Relaxed crystal structures

Dy3Se4 (I-43d), relaxed in r2SCAN:
{"group": "I-43d", "cell": {"a": 8.667}, "sites": [["Dy", "12a", 0.375, 0, 0.25], ["Se", "16c", 0.0693, 0.0693, 0.0693]]}

TlDySe2 (R-3m), relaxed in r2SCAN:
{"group": "R-3m", "cell": {"a": 4.16, "c": 23.231}, "sites": [["Tl", "3a", 0, 0, 0], ["Dy", "3b", 0, 0, 0.5], ["Se", "6c", 0, 0, 0.2346]]}

Dy2Se3 (Fddd), relaxed in r2SCAN:
{"group": "Fddd", "origin": 2, "cell": {"a": 11.502, "b": 8.214, "c": 24.458}, "sites": [["Dy", "16g", 0.125, 0.125, 0.0409], ["Dy", "16g", 0.125, 0.125, 0.3781], ["Se", "16f", 0.125, 0.3661, 0.125], ["Se", "32h", 0.1217, 0.3837, 0.4558]]}

TlDySe2 (R-3m), relaxed in r2SCANh:
{"group": "R-3m", "cell": {"a": 4.154, "c": 23.246}, "sites": [["Tl", "3a", 0, 0, 0], ["Dy", "3b", 0, 0, 0.5], ["Se", "6c", 0, 0, 0.2346]]}

Dy3GaSe2 (Immm), relaxed in r2SCAN:
{"group": "Immm", "cell": {"a": 3.998, "b": 5.799, "c": 12.615}, "sites": [["Dy", "2a", 0, 0, 0], ["Dy", "4i", 0, 0, 0.3367], ["Ga", "2d", 0.5, 0, 0.5], ["Se", "4j", 0.5, 0, 0.1691]]}

CsDySe2 (R-3m), relaxed in r2SCAN:
{"group": "R-3m", "cell": {"a": 4.234, "c": 25.089}, "sites": [["Cs", "3a", 0, 0, 0], ["Dy", "3b", 0, 0, 0.5], ["Se", "6c", 0, 0, 0.2283]]}

Dy2MgSe4 (Fd-3m), relaxed in r2SCAN:
{"group": "Fd-3m", "origin": 2, "cell": {"a": 11.611}, "sites": [["Dy", "16c", 0, 0, 0], ["Mg", "8b", 0.375, 0.375, 0.375], ["Se", "32e", 0.2457, 0.2457, 0.2457]]}

Dy4Se7 (P-4m2), relaxed in r2SCAN:
{"group": "P-4m2", "cell": {"a": 4.012, "c": 16.344}, "sites": [["Dy", "2g", 0, 0.5, 0.1403], ["Dy", "2g", 0, 0.5, 0.6287], ["Se", "1a", 0, 0, 0], ["Se", "1b", 0.5, 0.5, 0], ["Se", "1c", 0.5, 0.5, 0.5], ["Se", "2g", 0, 0.5, 0.3223], ["Se", "2g", 0, 0.5, 0.8109]]}

Dy4Se7 (Pban), relaxed in r2SCAN:
{"group": "Pban", "origin": 2, "cell": {"a": 5.601, "b": 11.401, "c": 8.235}, "sites": [["Dy", "8m", 0.0141, 0.1231, 0.2688], ["Se", "2a", 0.25, 0.25, 0], ["Se", "4i", 0.25, 0.5196, 0], ["Se", "8m", 0.0072, 0.6264, 0.6326]]}

Dy4Se7 (Pc), relaxed in r2SCAN:
{"group": "Pc", "cell": {"a": 16.282, "b": 4.024, "c": 8.087, "beta": 89.98}, "sites": [["Dy", "2a", 0.1403, 0.5205, 0], ["Dy", "2a", 0.8603, -0.021, 0.2522], ["Dy", "2a", 0.6294, 0.5004, 0.001], ["Dy", "2a", 0.3711, -0.0015, 0.2512], ["Se", "2a", 0.0012, 0.0536, 0.0055], ["Se", "2a", -0.0007, 0.4458, 0.2467], ["Se", "2a", 0.5003, 0.4985, 0.251], ["Se", "2a", 0.3226, 0.5009, 0.0012], ["Se", "2a", 0.678, -0.0005, 0.251], ["Se", "2a", 0.8112, 0.5047, 0.0009], ["Se", "2a", 0.1893, -0.0045, 0.2512]]}
